Relaxed structures from a DFT study of SiI4 adsorbed on Si0.5Ge0.5(100)-(2×1), with one H on each dimer atom

They can include metastable forms and reference structures, such as a clean host or a free molecule. Learned potentials proposed many of the starting structures, and made any amorphous part.

A slab (Ge28H24I4Si29), relaxed in r2SCAN+rVV10 with the first 32 atoms held:
85
Lattice="11.0667 0 0 0 11.0667 0 0 0 32" pbc="T T F"
H 3.598 0.842 5.015
H 9.121 0.841 5.006
H 4.704 1.916 5.021
H 10.257 1.954 5.036
H 0.807 3.582 5.037
H 6.372 3.599 5.017
H 1.93 4.685 5.029
H 7.483 4.721 5.046
H 9.133 6.326 5.044
H 3.584 6.371 5
H 4.724 7.489 5.036
H 10.237 7.505 5.044
H 0.831 9.102 5.049
H 6.342 9.119 5.042
H 1.928 10.234 5.017
H 7.467 10.225 5.018
Ge 2.767 0 5.959
Ge 8.3 0 5.959
Si 0 2.767 5.959
Ge 5.533 2.767 5.959
Ge 2.767 5.533 5.959
Si 8.3 5.533 5.959
Si 0 8.3 5.959
Si 5.533 8.3 5.959
Si 1.383 1.383 7.343
Ge 6.917 1.383 7.343
Si 4.15 4.15 7.343
Ge 9.683 4.15 7.343
Si 1.383 6.917 7.343
Si 6.917 6.917 7.343
Ge 4.15 9.683 7.343
Ge 9.683 9.683 7.343
Si 2.723 2.808 8.675
Si 0.051 5.512 8.703
Ge 5.533 5.533 8.719
Ge 2.754 8.277 8.742
Si 8.259 8.302 8.689
Si 5.548 11.048 8.715
Ge 11.065 0.045 8.759
Ge 8.333 2.74 8.787
Ge 4.116 1.386 9.986
Ge 9.667 6.899 9.987
Si 1.367 4.128 10.138
Si 6.932 4.163 10.059
Si 1.395 9.702 10.054
Si 9.719 1.399 10.228
Ge 4.161 6.915 10.22
Ge 6.906 9.667 10.167
Ge 5.532 2.779 11.365
Si 8.281 5.54 11.355
Ge 11.056 8.324 11.363
Si 2.766 11.058 11.355
Si 0.038 2.764 11.584
Ge 2.729 5.491 11.621
Si 5.535 8.303 11.634
Ge 8.343 11.06 11.629
Si 1.46 1.289 12.828
Si 6.99 6.841 12.836
Si 4.081 9.772 12.829
Ge 6.831 1.437 12.922
Ge 9.632 4.236 12.855
Ge 1.289 6.988 12.934
Si 9.779 9.609 12.906
Ge 4.222 4.074 12.959
Si 5.006 0.445 14.099
Ge 3.272 2.16 14.147
Si 6.071 5.079 14.105
Si 10.516 6.058 14.123
Ge 8.794 7.787 14.115
Ge 2.266 8.884 14.123
Si 0.506 10.59 14.067
Ge 7.772 3.321 14.156
H 5.359 0.03 15.489
H 5.755 5.502 15.503
H 10.84 5.668 15.521
H 8.37 8.154 15.546
H 0.157 10.985 15.465
H 2.866 2.47 15.592
H 8.152 2.978 15.605
H 2.668 8.571 15.572
I 2.888 5.504 16.884
I 11.064 2.772 17.138
Si 1.054 4.665 18.262
I 10.483 6.438 18.627
I 1.941 3.93 20.41
